Relaxed point defects in TiHf2O6 (Pbcn)

Each is one defect in a periodic cell, named by the atoms that it adds and removes. Nearby atoms may have rearranged, and its site needn't be the most stable one. Unless it was free, the lattice is the bulk crystal's, which may come from another functional.

Ti in place of one O atom (Hf32O95Ti17, charge +5, atomic moments summing to 0.6 μB), loosely relaxed in r2SCAN:
144
Lattice="0 -11.1933 0 0 -5.5966 10.1924 -14.4359 0 0" pbc="T T T"
O -10.643 -0.568 0.204
O -10.983 -8.97 0.321
O -6.129 -8.957 0.295
O -10.733 -6.167 0.293
O -10.976 -3.368 0.259
O -1.036 -6.186 0.371
O -6.171 -3.413 0.352
O -1.048 -0.608 0.382
O -1.294 -3.413 0.523
O -1.236 -9.077 0.59
O -5.973 -6.263 0.587
O -5.902 -0.688 0.552
Hf -9.459 -10.129 1.023
Ti -14.427 -10.389 1.134
Hf -12.039 -1.701 1.108
Hf -12.024 -7.346 1.234
Ti -14.401 -4.562 1.18
Hf -9.583 -4.533 1.172
Hf -4.935 -10.171 1.343
Ti -7.237 -7.468 1.302
Ti -7.204 -1.89 1.274
Hf -2.394 -7.326 1.352
Hf -4.891 -4.567 1.402
Hf -2.469 -1.725 1.361
O -8.416 -11.846 1.982
O -8.5 -6.261 2.004
O -13.172 -3.417 2.004
O -13.401 -11.799 2.226
O -8.238 -9.022 2.199
O -3.543 -8.925 2.211
O -13.373 -6.146 2.209
O -8.285 -3.381 2.22
O -13.198 -9.144 2.302
O -3.712 -6.142 2.301
O -3.537 -3.297 2.286
O -3.598 -11.597 2.491
O -10.589 -10.714 2.634
O -10.709 -5.052 2.818
O -10.931 -2.229 2.769
O -10.906 -7.915 2.884
O -6.168 -7.842 2.895
O -1.069 -4.896 2.887
O -6.155 -2.253 2.881
O -5.931 -10.576 3.115
O -0.957 -10.468 3.057
O -1.193 -7.685 3.074
O -5.962 -4.983 3.115
O -1.318 -2.131 3.051
Hf -9.511 -12.26 3.656
Hf -11.989 -3.764 3.683
Ti -0.049 -12.261 3.78
Hf -11.65 -9.596 3.768
Ti -7.216 -9.364 3.826
Ti -0.013 -8.881 3.772
Hf -9.534 -6.62 3.752
Ti -14.424 -6.066 3.826
Ti -7.216 -3.759 3.82
Hf -2.743 -9.688 3.853
Hf -4.882 -6.671 3.92
Hf -4.944 -12.296 4.006
Hf -2.454 -3.806 3.966
O -13.146 -13.26 4.58
O -8.515 -10.558 4.552
O -13.215 -7.758 4.573
O -8.481 -4.957 4.557
O -8.253 -7.823 4.744
O -8.279 -13.422 4.753
O -3.484 -7.947 4.755
O -3.722 -5.087 4.837
O -13.341 -4.9 4.772
O -3.495 -13.446 4.875
O -3.816 -10.769 5.016
O -10.907 -11.54 5.142
O -1.167 -9.139 5.359
O -6.176 -9.006 5.442
O -10.87 -8.888 5.44
O -10.733 -6.117 5.357
O -1.041 -6.143 5.444
O -6.136 -3.356 5.416
O -10.907 -3.261 5.363
O -0.946 -11.781 5.451
O -5.932 -6.258 5.649
O -1.263 -3.42 5.636
O -6.029 -11.833 5.674
Hf -12.017 -12.897 6.281
Hf -9.513 -10.155 6.32
Hf -12.054 -7.318 6.286
Hf -9.572 -4.538 6.265
Ti -7.245 -13.076 6.368
Ti -7.202 -7.457 6.35
Hf -2.398 -7.352 6.405
Hf -2.378 -12.898 6.529
Ti -0.04 -4.565 6.471
Hf -4.848 -4.528 6.465
Ti -0.083 -10.337 6.581
Hf -4.96 -10.138 6.602
O -13.195 -9.083 7.047
O -13.162 -14.597 7.13
O -8.551 -11.879 7.087
O -8.47 -6.251 7.055
O -8.272 -14.589 7.297
O -13.399 -11.763 7.283
O -3.448 -8.974 7.319
O -13.392 -6.173 7.296
O -3.695 -6.17 7.35
O -3.45 -14.559 7.379
O -3.779 -11.772 7.442
O -8.308 -8.945 7.351
O -10.954 -13.445 7.946
O -10.738 -10.699 7.874
O -10.993 -7.846 7.924
O -10.688 -5.053 7.906
O -6.176 -13.442 7.977
O -1.155 -10.656 8.003
O -6.108 -7.908 7.954
O -1.252 -7.78 8.089
O -1.015 -4.989 8.052
O -1.246 -13.355 8.206
O -5.916 -4.974 8.174
O -6.015 -10.621 8.26
Hf -12.023 -15.052 8.808
Hf -12.054 -9.465 8.781
Hf -9.529 -6.708 8.763
Ti -0.001 -6.621 8.842
Ti -7.192 -14.944 8.879
Hf -9.564 -12.273 8.858
Ti -14.432 -12.223 9.01
Ti -7.238 -9.354 8.963
Hf -2.448 -9.445 9.05
Hf -4.884 -6.654 8.968
Hf -2.383 -15.06 9.057
Hf -4.907 -12.299 9.067
O -8.401 -16.229 9.566
O -13.188 -7.759 9.631
O -8.511 -10.585 9.653
O -13.177 -13.369 9.756
O -13.43 -10.579 9.79
O -13.319 -16.243 9.88
O -8.341 -13.524 9.896
O -3.451 -13.445 9.913
O -8.267 -7.855 9.863
O -3.51 -7.849 9.891
O -3.698 -16.295 9.975
O -3.755 -10.66 9.952
